Relaxed structures: Ca3BPO3

In Ca3BPO3, one P atom in 6 was replaced by As or Se. All runs used one cell of 48 atoms, in which the atoms and the lattice relaxed.

Ca3BPO3 (P63/mmc), relaxed in r2SCAN+rVV10:
{"group": "P6_3/mmc", "cell": {"a": 5.038, "c": 11.81}, "sites": [["B", "2d", "1/3", "2/3", 0.75], ["Ca", "2b", 0, 0, 0.25], ["Ca", "4f", "1/3", "2/3", 0.1023], ["O", "6h", 0.0203, 0.5101, 0.75], ["P", "2a", 0, 0, 0]]}

As substituting for P in Ca3BPO3 (P63/mmc), 1 in 6, relaxed in r2SCAN:
{"group": "P-31m", "cell": {"a": 8.756, "c": 11.912}, "sites": [["As", "1a", 0, 0, 0], ["B", "6k", 0, 0.3331, 0.2509], ["Ca", "2e", 0, 0, 0.2526], ["Ca", "4h", "1/3", "2/3", 0.2506], ["Ca", "6k", 0, 0.3337, 0.6026], ["Ca", "6k", 0, 0.3348, 0.8959], ["O", "6k", 0, 0.4893, 0.2507], ["O", "12l", 0.1562, 0.3334, 0.2511], ["P", "1b", 0, 0, 0.5], ["P", "2c", "1/3", "2/3", 0], ["P", "2d", "1/3", "2/3", 0.5]]}

As substituting for P in Ca3BPO3 (P63/mmc), 1 in 6, relaxed in PBEsol:
{"group": "P-31m", "cell": {"a": 8.723, "c": 11.779}, "sites": [["As", "1a", 0, 0, 0], ["B", "6k", 0, 0.3331, 0.2509], ["Ca", "2e", 0, 0, 0.2527], ["Ca", "4h", "1/3", "2/3", 0.2506], ["Ca", "6k", 0, 0.3338, 0.6019], ["Ca", "6k", 0, 0.3349, 0.8964], ["O", "6k", 0, 0.4903, 0.2508], ["O", "12l", 0.1572, 0.3334, 0.2511], ["P", "1b", 0, 0, 0.5], ["P", "2c", "1/3", "2/3", 0], ["P", "2d", "1/3", "2/3", 0.5]]}

As substituting for P in Ca3BPO3 (P63/mmc), 1 in 6, relaxed in r2SCAN+rVV10:
{"group": "P-31m", "cell": {"a": 8.731, "c": 11.851}, "sites": [["As", "1a", 0, 0, 0], ["B", "6k", 0, 0.3331, 0.2509], ["Ca", "2e", 0, 0, 0.2525], ["Ca", "4h", "1/3", "2/3", 0.2506], ["Ca", "6k", 0, 0.3337, 0.602], ["Ca", "6k", 0, 0.3348, 0.8964], ["O", "6k", 0, 0.4896, 0.2507], ["O", "12l", 0.1566, 0.3334, 0.251], ["P", "1b", 0, 0, 0.5], ["P", "2c", "1/3", "2/3", 0], ["P", "2d", "1/3", "2/3", 0.5]]}

Se substituting for P in Ca3BPO3 (P63/mmc), 1 in 6, spin-polarized, relaxed in r2SCAN:
{"group": "P-31m", "cell": {"a": 8.763, "c": 11.891}, "sites": [["B", "6k", 0, 0.3319, 0.2501], ["Ca", "2e", 0, 0, 0.2546], ["Ca", "4h", "1/3", "2/3", 0.2512], ["Ca", "6k", 0, 0.3341, 0.6022], ["Ca", "6k", 0, 0.3422, 0.896], ["O", "6k", 0, 0.488, 0.2528], ["O", "12l", 0.156, 0.3317, 0.2495], ["P", "1b", 0, 0, 0.5], ["P", "2c", "1/3", "2/3", 0], ["P", "2d", "1/3", "2/3", 0.5], ["Se", "1a", 0, 0, 0]]}

Se substituting for P in Ca3BPO3 (P63/mmc), 1 in 6, spin-polarized, relaxed in PBEsol:
{"group": "P-31m", "cell": {"a": 8.726, "c": 11.753}, "sites": [["B", "6k", 0, 0.3319, 0.2499], ["Ca", "2e", 0, 0, 0.2542], ["Ca", "4h", "1/3", "2/3", 0.2509], ["Ca", "6k", 0, 0.3341, 0.6018], ["Ca", "6k", 0, 0.342, 0.897], ["O", "6k", 0, 0.489, 0.253], ["O", "12l", 0.157, 0.3317, 0.2497], ["P", "1b", 0, 0, 0.5], ["P", "2c", "1/3", "2/3", 0], ["P", "2d", "1/3", "2/3", 0.5], ["Se", "1a", 0, 0, 0]]}

Se substituting for P in Ca3BPO3 (P63/mmc), 1 in 6, spin-polarized, relaxed in r2SCAN+rVV10:
{"group": "P-31m", "cell": {"a": 8.737, "c": 11.832}, "sites": [["B", "6k", 0, 0.3319, 0.25], ["Ca", "2e", 0, 0, 0.2544], ["Ca", "4h", "1/3", "2/3", 0.2512], ["Ca", "6k", 0, 0.334, 0.6017], ["Ca", "6k", 0, 0.342, 0.8966], ["O", "6k", 0, 0.4883, 0.2529], ["O", "12l", 0.1563, 0.3317, 0.2494], ["P", "1b", 0, 0, 0.5], ["P", "2c", "1/3", "2/3", 0], ["P", "2d", "1/3", "2/3", 0.5], ["Se", "1a", 0, 0, 0]]}
